Relaxed structures from a DFT study of AlCl3 adsorbed on fluorinated MgO(111), with 13.1 bridging F per nm²

They can include metastable forms and reference structures, such as a clean host or a free molecule. Learned potentials proposed many of the starting structures, and made any amorphous part.

A slab (AlCl3F24Mg36O24), relaxed in r2SCAN+rVV10 with the first 24 atoms held:
88
Lattice="10.2758 0 0 -5.1379 8.8991 0 0 0 28" pbc="T T F"
F 3.424 0.003 5
F 8.561 0.003 5
F 0.855 1.486 5
F 5.992 1.486 5
F -1.715 2.969 5
F 3.424 2.969 5
F 0.855 4.452 5
F 5.992 4.452 5
F -1.714 5.936 5
F 3.424 5.936 5
F -4.283 7.419 5
F 0.855 7.419 5
Mg -0.002 0.003 5.961
Mg 5.136 0.003 5.961
Mg 2.567 1.486 5.961
Mg 7.705 1.486 5.961
Mg -0.002 2.969 5.961
Mg 5.136 2.969 5.961
Mg -2.571 4.452 5.961
Mg 2.567 4.452 5.961
Mg -0.002 5.936 5.961
Mg 5.136 5.936 5.961
Mg -2.571 7.419 5.961
Mg 2.567 7.419 5.961
O 1.711 0.003 7.177
O 6.849 0.003 7.177
O -0.858 1.486 7.177
O 4.28 1.486 7.176
O 1.711 2.969 7.176
O 6.848 2.969 7.178
O -0.858 4.452 7.176
O 4.28 4.452 7.176
O -3.427 5.935 7.177
O 1.71 5.936 7.176
O -0.858 7.418 7.177
O 4.28 7.419 7.176
Mg 3.424 0.003 8.389
Mg 8.562 0.002 8.389
Mg 0.854 1.484 8.388
Mg 5.992 1.486 8.39
Mg -1.714 2.97 8.39
Mg 3.424 2.968 8.386
Mg 0.854 4.452 8.386
Mg 5.994 4.452 8.388
Mg -1.714 5.935 8.389
Mg 3.424 5.936 8.386
Mg 0.853 7.42 8.388
Mg 5.992 7.419 8.389
O 5.135 0.005 9.598
O 10.273 0 9.598
O 2.569 1.488 9.6
O 7.705 1.486 9.6
O -0.001 2.971 9.6
O 5.133 2.969 9.601
O -2.569 4.452 9.599
O 2.567 4.452 9.596
O -0.001 5.933 9.601
O 5.134 5.936 9.601
O -2.571 7.418 9.6
O 2.568 7.417 9.6
Mg 6.847 0.006 10.818
Mg 4.278 1.489 10.823
Mg 9.415 1.483 10.818
Mg 1.707 2.962 10.802
Mg 6.852 2.969 10.818
Mg -0.854 4.452 10.822
Mg 4.286 4.452 10.805
Mg -3.424 5.935 10.818
Mg 1.707 5.942 10.804
Mg -0.86 7.421 10.818
Mg 4.278 7.415 10.822
Mg -3.429 8.898 10.817
F 3.421 0.006 11.776
F 0.852 1.481 11.761
F 5.99 1.489 11.776
F -1.71 2.969 11.776
F 3.41 2.987 11.786
F 0.877 4.451 11.787
F 5.997 4.452 11.763
F -1.71 5.935 11.776
F 3.412 5.918 11.785
F 0.852 7.423 11.762
F 5.99 7.415 11.776
F 3.421 8.898 11.776
Al 2.533 4.431 14.64
Cl 1.492 2.644 14.707
Cl 4.601 4.423 14.701
Cl 1.509 6.228 14.697

A slab (F24Mg36O24), relaxed in r2SCAN+rVV10 with the first 24 atoms held:
84
Lattice="10.2758 0 0 -5.1379 8.8991 0 0 0 24" pbc="T T F"
F 3.424 0.003 5
F 8.561 0.003 5
F 0.855 1.486 5
F 5.992 1.486 5
F -1.715 2.969 5
F 3.424 2.969 5
F 0.855 4.452 5
F 5.992 4.452 5
F -1.714 5.936 5
F 3.424 5.936 5
F -4.283 7.419 5
F 0.855 7.419 5
Mg -0.002 0.003 5.961
Mg 5.136 0.003 5.961
Mg 2.567 1.486 5.961
Mg 7.705 1.486 5.961
Mg -0.002 2.969 5.961
Mg 5.136 2.969 5.961
Mg -2.571 4.452 5.961
Mg 2.567 4.452 5.961
Mg -0.002 5.936 5.961
Mg 5.136 5.936 5.961
Mg -2.571 7.419 5.961
Mg 2.567 7.419 5.961
O 1.711 0.003 7.177
O 6.849 0.003 7.177
O -0.858 1.486 7.177
O 4.28 1.486 7.177
O 1.711 2.969 7.177
O 6.849 2.969 7.177
O -0.858 4.452 7.177
O 4.28 4.452 7.177
O -3.427 5.935 7.177
O 1.711 5.936 7.177
O -0.858 7.419 7.177
O 4.28 7.419 7.177
Mg 3.423 0.003 8.388
Mg 8.562 0.003 8.388
Mg 0.855 1.486 8.389
Mg 5.992 1.486 8.388
Mg -1.714 2.969 8.388
Mg 3.423 2.969 8.388
Mg 0.854 4.452 8.389
Mg 5.992 4.453 8.388
Mg -1.714 5.935 8.388
Mg 3.423 5.936 8.388
Mg -4.283 7.419 8.389
Mg 0.854 7.418 8.388
O -0.002 0.003 9.6
O 5.136 0.003 9.6
O 2.567 1.486 9.6
O 7.705 1.486 9.6
O -0.002 2.969 9.6
O 5.136 2.969 9.6
O -2.571 4.452 9.6
O 2.567 4.452 9.6
O -0.002 5.935 9.6
O 5.136 5.936 9.6
O -2.571 7.419 9.6
O 2.567 7.419 9.6
Mg 1.711 0.003 10.816
Mg 6.849 0.003 10.815
Mg -0.858 1.486 10.816
Mg 4.28 1.486 10.815
Mg 1.711 2.969 10.816
Mg 6.849 2.969 10.815
Mg -0.858 4.452 10.816
Mg 4.28 4.452 10.816
Mg -3.427 5.935 10.816
Mg 1.711 5.935 10.816
Mg -0.858 7.419 10.816
Mg 4.28 7.419 10.816
F 3.424 0.003 11.776
F 8.561 0.003 11.776
F 0.854 1.486 11.776
F 5.992 1.486 11.776
F -1.715 2.969 11.776
F 3.424 2.969 11.776
F 0.854 4.452 11.777
F 5.992 4.452 11.776
F -1.714 5.936 11.776
F 3.423 5.935 11.776
F -4.283 7.419 11.776
F 0.854 7.419 11.776
